Relaxed structures from a DFT study of the reaction Cl* + H* → HCl(g) (recombinative desorption) at neighbouring atoms of two dimers in one row (Si-Cl and Si-H) on otherwise H-covered Si(001)-2×1, with one Ga atom just under the site

They can include metastable forms and reference structures, such as a clean host or a free molecule. Learned potentials proposed many of the starting structures, and made any amorphous part.

A slab (ClGaH47Si111, net moment 1 μB), relaxed in r2SCAN+rVV10 with the first 64 atoms held:
160
Lattice="15.3748 0 0 0 15.3748 0 0 0 25" pbc="T T F"
H 1.922 0.789 6
H 5.766 0.789 6
H 9.609 0.789 6
H 13.453 0.789 6
H 1.922 3.055 6
H 5.766 3.055 6
H 9.609 3.055 6
H 13.453 3.055 6
H 1.922 4.633 6
H 5.766 4.633 6
H 9.609 4.633 6
H 13.453 4.633 6
H 1.922 6.899 6
H 5.766 6.899 6
H 9.609 6.899 6
H 13.453 6.899 6
H 1.922 8.476 6
H 5.766 8.476 6
H 9.609 8.476 6
H 13.453 8.476 6
H 1.922 10.742 6
H 5.766 10.742 6
H 9.609 10.742 6
H 13.453 10.742 6
H 1.922 12.32 6
H 5.766 12.32 6
H 9.609 12.32 6
H 13.453 12.32 6
H 1.922 14.586 6
H 5.766 14.586 6
H 9.609 14.586 6
H 13.453 14.586 6
Si 1.922 1.922 6.968
Si 5.766 1.922 6.968
Si 9.609 1.922 6.968
Si 13.453 1.922 6.968
Si 1.922 5.766 6.968
Si 5.766 5.766 6.968
Si 9.609 5.766 6.968
Si 13.453 5.766 6.968
Si 1.922 9.609 6.968
Si 5.766 9.609 6.968
Si 9.609 9.609 6.968
Si 13.453 9.609 6.968
Si 1.922 13.453 6.968
Si 5.766 13.453 6.968
Si 9.609 13.453 6.968
Si 13.453 13.453 6.968
Si 0 1.922 8.327
Si 3.844 1.922 8.327
Si 7.687 1.922 8.327
Si 11.531 1.922 8.327
Si 0 5.766 8.327
Si 3.844 5.766 8.327
Si 7.687 5.766 8.327
Si 11.531 5.766 8.327
Si 0 9.609 8.327
Si 3.844 9.609 8.327
Si 7.687 9.609 8.327
Si 11.531 9.609 8.327
Si 0 13.453 8.327
Si 3.844 13.453 8.327
Si 7.687 13.453 8.327
Si 11.531 13.453 8.327
Si 3.881 0.001 9.688
Si 7.656 0.002 9.688
Si 11.564 0.001 9.685
Si 15.345 -0.001 9.684
Si 3.87 3.84 9.68
Si 7.651 3.849 9.693
Si 11.559 3.846 9.688
Si 15.338 3.841 9.681
Si 3.874 7.689 9.68
Si 7.654 7.685 9.689
Si 11.572 7.689 9.677
Si 15.342 7.688 9.682
Si 3.879 11.529 9.685
Si 7.656 11.529 9.686
Si 11.567 11.531 9.682
Si 15.347 11.531 9.682
Si 9.622 7.681 10.948
Si 1.925 -0.001 10.96
Si 9.61 0.01 10.964
Si 1.916 3.84 10.955
Si 9.602 3.868 10.975
Si 1.92 7.685 10.956
Si 1.925 11.529 10.96
Si 9.612 11.531 10.957
Si 5.771 0.005 11.135
Si 5.75 3.846 11.122
Si 13.452 3.841 11.123
Si 5.755 7.667 11.121
Si 13.455 7.682 11.126
Si 5.769 11.524 11.129
Si 13.458 11.534 11.12
Si 13.455 15.372 11.123
Si 1.926 1.921 12.275
Si 9.614 1.94 12.282
Si 1.896 5.762 12.268
Si 9.622 5.8 12.301
Si 1.929 9.605 12.274
Si 9.628 9.599 12.266
Si 1.925 13.451 12.275
Si 9.612 13.454 12.272
Si 5.775 1.934 12.544
Si 13.458 1.917 12.525
Si 5.727 5.761 12.534
Si 13.457 5.757 12.529
Si 5.76 9.59 12.526
Si 13.47 9.611 12.517
Si 5.765 13.448 12.531
Si 13.458 13.451 12.527
Si 3.7 5.758 13.748
Si 7.806 9.588 13.744
Si 0.111 1.918 13.766
Si 3.736 1.923 13.774
Si 7.814 1.931 13.786
Si 11.433 1.924 13.769
Ga 7.736 5.685 13.812
Si 0.1 5.761 13.769
Si 11.442 5.753 13.772
Si 0.116 9.607 13.766
Si 3.735 9.599 13.776
Si 11.447 9.613 13.759
Si 3.735 13.45 13.772
Si 7.8 13.435 13.761
Si 0.113 13.45 13.769
Si 11.425 13.452 13.766
Si 3.127 -0.001 14.99
Si 10.818 -0.001 14.989
Si 0.71 3.839 14.989
Si 3.116 3.845 14.988
Si 10.851 3.832 15.024
Si 0.711 7.683 14.988
Si 3.119 7.674 14.987
Si 8.523 7.712 15.017
Si 10.914 7.687 15.004
Si 0.721 11.528 14.988
Si 3.129 11.526 14.991
Si 8.422 11.508 14.99
Si 10.825 11.525 14.989
Si 0.719 15.372 14.988
Si 8.413 15.36 14.992
Si 8.455 3.793 15.128
H 0.168 3.836 16.38
H 11.47 3.833 16.383
H 3.656 3.857 16.38
H 0.169 7.689 16.378
H 3.658 7.665 16.379
H 11.449 7.709 16.396
H 0.183 11.527 16.381
H 3.663 11.53 16.385
H 7.874 11.5 16.377
H 11.361 11.525 16.382
H 0.182 15.371 16.381
H 3.661 15.371 16.384
H 7.877 15.356 16.384
H 11.357 15.372 16.381
H 7.992 3.608 16.534
Cl 7.798 7.804 16.968

A slab (GaH48Si111, net moment 1 μB), relaxed in r2SCAN+rVV10 with the first 64 atoms held:
160
Lattice="15.3748 0 0 0 15.3748 0 0 0 25" pbc="T T F"
H 1.922 0.789 6
H 5.766 0.789 6
H 9.609 0.789 6
H 13.453 0.789 6
H 1.922 3.055 6
H 5.766 3.055 6
H 9.609 3.055 6
H 13.453 3.055 6
H 1.922 4.633 6
H 5.766 4.633 6
H 9.609 4.633 6
H 13.453 4.633 6
H 1.922 6.899 6
H 5.766 6.899 6
H 9.609 6.899 6
H 13.453 6.899 6
H 1.922 8.476 6
H 5.766 8.476 6
H 9.609 8.476 6
H 13.453 8.476 6
H 1.922 10.742 6
H 5.766 10.742 6
H 9.609 10.742 6
H 13.453 10.742 6
H 1.922 12.32 6
H 5.766 12.32 6
H 9.609 12.32 6
H 13.453 12.32 6
H 1.922 14.586 6
H 5.766 14.586 6
H 9.609 14.586 6
H 13.453 14.586 6
Si 1.922 1.922 6.968
Si 5.766 1.922 6.968
Si 9.609 1.922 6.968
Si 13.453 1.922 6.968
Si 1.922 5.766 6.968
Si 5.766 5.766 6.968
Si 9.609 5.766 6.968
Si 13.453 5.766 6.968
Si 1.922 9.609 6.968
Si 5.766 9.609 6.968
Si 9.609 9.609 6.968
Si 13.453 9.609 6.968
Si 1.922 13.453 6.968
Si 5.766 13.453 6.968
Si 9.609 13.453 6.968
Si 13.453 13.453 6.968
Si 0 1.922 8.327
Si 3.844 1.922 8.327
Si 7.687 1.922 8.327
Si 11.531 1.922 8.327
Si 0 5.766 8.327
Si 3.844 5.766 8.327
Si 7.687 5.766 8.327
Si 11.531 5.766 8.327
Si 0 9.609 8.327
Si 3.844 9.609 8.327
Si 7.687 9.609 8.327
Si 11.531 9.609 8.327
Si 0 13.453 8.327
Si 3.844 13.453 8.327
Si 7.687 13.453 8.327
Si 11.531 13.453 8.327
Si 3.88 0.002 9.688
Si 7.656 0.002 9.688
Si 11.563 0.001 9.684
Si 15.345 0 9.684
Si 3.873 3.841 9.682
Si 7.654 3.847 9.692
Si 11.563 3.842 9.681
Si 15.339 3.842 9.682
Si 3.874 7.689 9.682
Si 7.655 7.685 9.692
Si 11.566 7.69 9.679
Si 15.34 7.688 9.683
Si 3.88 11.529 9.687
Si 7.656 11.529 9.687
Si 11.564 11.53 9.683
Si 15.345 11.531 9.683
Si 1.924 0.001 10.96
Si 9.61 0.008 10.963
Si 1.917 3.843 10.955
Si 9.614 3.863 10.96
Si 1.918 7.687 10.956
Si 9.619 7.671 10.956
Si 1.924 11.53 10.96
Si 9.61 11.524 10.962
Si 5.771 0.007 11.134
Si 13.454 -0.001 11.122
Si 13.451 3.845 11.123
Si 5.754 3.856 11.124
Si 5.756 7.67 11.124
Si 13.452 7.685 11.123
Si 5.771 11.521 11.133
Si 13.455 11.533 11.122
Si 1.925 1.923 12.275
Si 9.616 1.941 12.275
Si 1.892 5.764 12.269
Si 9.604 5.772 12.295
Si 1.926 9.606 12.275
Si 9.619 9.592 12.273
Si 1.924 13.452 12.275
Si 9.612 13.453 12.271
Si 5.77 1.94 12.542
Si 13.458 1.921 12.522
Si 5.731 5.764 12.548
Si 13.447 5.764 12.531
Si 5.769 9.588 12.54
Si 13.461 9.61 12.52
Si 5.763 13.451 12.532
Si 13.456 13.453 12.527
Si 3.697 5.763 13.747
Si 0.11 1.92 13.766
Si 3.733 1.927 13.776
Si 11.433 1.928 13.765
Si 7.812 1.95 13.773
Si 0.093 5.764 13.768
Ga 7.751 5.753 13.813
Si 11.427 5.765 13.763
Si 0.111 9.608 13.765
Si 3.733 9.601 13.776
Si 7.812 9.571 13.769
Si 11.437 9.607 13.763
Si 7.799 13.448 13.76
Si 0.112 13.452 13.769
Si 3.733 13.452 13.773
Si 11.424 13.454 13.766
Si 0.717 0 14.988
Si 3.125 0.002 14.991
Si 8.419 0.004 14.994
Si 10.821 0.005 14.99
Si 0.705 3.843 14.988
Si 10.865 3.843 15.022
Si 3.111 3.851 14.988
Si 0.705 7.685 14.988
Si 3.111 7.677 14.987
Si 10.876 7.69 15.019
Si 0.717 11.529 14.988
Si 3.126 11.527 14.99
Si 8.422 11.516 14.993
Si 10.824 11.527 14.991
Si 8.476 3.807 15.122
Si 8.491 7.717 15.11
H 0.18 -0.002 16.381
H 3.658 -0.001 16.385
H 7.878 0 16.385
H 11.358 0.004 16.383
H 0.163 3.837 16.379
H 11.479 3.84 16.383
H 3.65 3.862 16.38
H 0.163 7.691 16.379
H 3.65 7.668 16.379
H 11.482 7.696 16.383
H 0.18 11.529 16.381
H 3.658 11.532 16.385
H 7.88 11.518 16.384
H 11.36 11.529 16.383
H 8.01 3.637 16.531
H 8.01 7.855 16.518

A slab (GaH46Si111, net moment 1 μB), relaxed in r2SCAN+rVV10 with the first 64 atoms held:
158
Lattice="15.3748 0 0 0 15.3748 0 0 0 25" pbc="T T F"
H 1.922 0.789 6
H 5.766 0.789 6
H 9.609 0.789 6
H 13.453 0.789 6
H 1.922 3.055 6
H 5.766 3.055 6
H 9.609 3.055 6
H 13.453 3.055 6
H 1.922 4.633 6
H 5.766 4.633 6
H 9.609 4.633 6
H 13.453 4.633 6
H 1.922 6.899 6
H 5.766 6.899 6
H 9.609 6.899 6
H 13.453 6.899 6
H 1.922 8.476 6
H 5.766 8.476 6
H 9.609 8.476 6
H 13.453 8.476 6
H 1.922 10.742 6
H 5.766 10.742 6
H 9.609 10.742 6
H 13.453 10.742 6
H 1.922 12.32 6
H 5.766 12.32 6
H 9.609 12.32 6
H 13.453 12.32 6
H 1.922 14.586 6
H 5.766 14.586 6
H 9.609 14.586 6
H 13.453 14.586 6
Si 1.922 1.922 6.968
Si 5.766 1.922 6.968
Si 9.609 1.922 6.968
Si 13.453 1.922 6.968
Si 1.922 5.766 6.968
Si 5.766 5.766 6.968
Si 9.609 5.766 6.968
Si 13.453 5.766 6.968
Si 1.922 9.609 6.968
Si 5.766 9.609 6.968
Si 9.609 9.609 6.968
Si 13.453 9.609 6.968
Si 1.922 13.453 6.968
Si 5.766 13.453 6.968
Si 9.609 13.453 6.968
Si 13.453 13.453 6.968
Si 0 1.922 8.327
Si 3.844 1.922 8.327
Si 7.687 1.922 8.327
Si 11.531 1.922 8.327
Si 0 5.766 8.327
Si 3.844 5.766 8.327
Si 7.687 5.766 8.327
Si 11.531 5.766 8.327
Si 0 9.609 8.327
Si 3.844 9.609 8.327
Si 7.687 9.609 8.327
Si 11.531 9.609 8.327
Si 0 13.453 8.327
Si 3.844 13.453 8.327
Si 7.687 13.453 8.327
Si 11.531 13.453 8.327
Si 3.884 -0.001 9.686
Si 7.658 0 9.686
Si 11.569 -0.001 9.682
Si 15.35 -0.001 9.68
Si 3.861 3.836 9.677
Si 15.329 3.84 9.679
Si 7.642 3.85 9.699
Si 11.524 3.858 9.715
Si 3.877 7.686 9.679
Si 7.658 7.684 9.691
Si 11.575 7.685 9.678
Si 15.345 7.687 9.679
Si 3.88 11.53 9.679
Si 7.659 11.531 9.681
Si 11.578 11.533 9.675
Si 15.353 11.532 9.679
Si 9.623 11.564 10.94
Si 9.615 0.024 10.956
Si 1.907 3.835 10.952
Si 9.561 3.911 11.037
Si 1.922 7.683 10.953
Si 9.628 7.701 10.954
Si 1.93 11.528 10.957
Si 1.928 15.371 10.958
Si 5.737 3.826 11.118
Si 13.443 3.835 11.122
Si 5.759 7.661 11.121
Si 13.462 7.676 11.121
Si 5.767 11.524 11.118
Si 13.468 11.533 11.114
Si 5.773 15.371 11.134
Si 13.463 15.369 11.116
Si 9.666 9.639 12.237
Si 1.926 1.917 12.274
Si 9.609 1.936 12.288
Si 1.887 5.758 12.262
Si 1.937 9.604 12.27
Si 1.931 13.449 12.273
Si 9.623 13.467 12.271
Si 9.606 5.875 12.394
Si 5.779 1.914 12.544
Si 13.462 1.908 12.518
Si 5.698 5.737 12.509
Si 13.467 5.751 12.524
Si 5.759 9.591 12.502
Si 13.491 9.609 12.503
Si 5.769 13.437 12.525
Si 13.469 13.45 12.518
Si 3.688 5.75 13.739
Si 7.809 9.577 13.698
Si 11.477 9.615 13.739
Si 7.816 1.844 13.795
Si 0.112 1.912 13.764
Si 3.738 1.916 13.77
Si 11.44 1.903 13.76
Si 11.478 5.74 13.799
Si 0.102 5.757 13.77
Si 0.127 9.605 13.761
Si 3.745 9.598 13.77
Si 0.119 13.447 13.765
Si 3.741 13.446 13.769
Si 7.801 13.393 13.761
Si 11.442 13.45 13.756
Ga 7.58 5.553 13.954
Si 8.556 7.555 14.584
Si 8.465 11.465 14.918
Si 0.709 3.833 14.987
Si 3.114 3.838 14.983
Si 10.866 3.805 15.012
Si 0.717 7.681 14.983
Si 3.124 7.67 14.976
Si 10.906 7.693 14.966
Si 0.728 11.525 14.984
Si 3.136 11.523 14.986
Si 10.858 11.518 14.969
Si 8.418 15.295 14.991
Si 0.722 15.368 14.986
Si 3.13 15.368 14.988
Si 10.826 15.357 14.986
Si 8.472 3.68 15.096
H 0.167 3.831 16.379
H 11.459 3.798 16.382
H 3.657 3.858 16.374
H 0.18 7.691 16.376
H 3.664 7.656 16.368
H 11.273 7.762 16.41
H 0.189 11.522 16.377
H 3.669 11.524 16.381
H 11.383 11.518 16.366
H 7.887 15.31 16.386
H 0.184 15.365 16.379
H 3.664 15.367 16.382
H 11.369 15.358 16.377
H 8.014 3.574 16.513
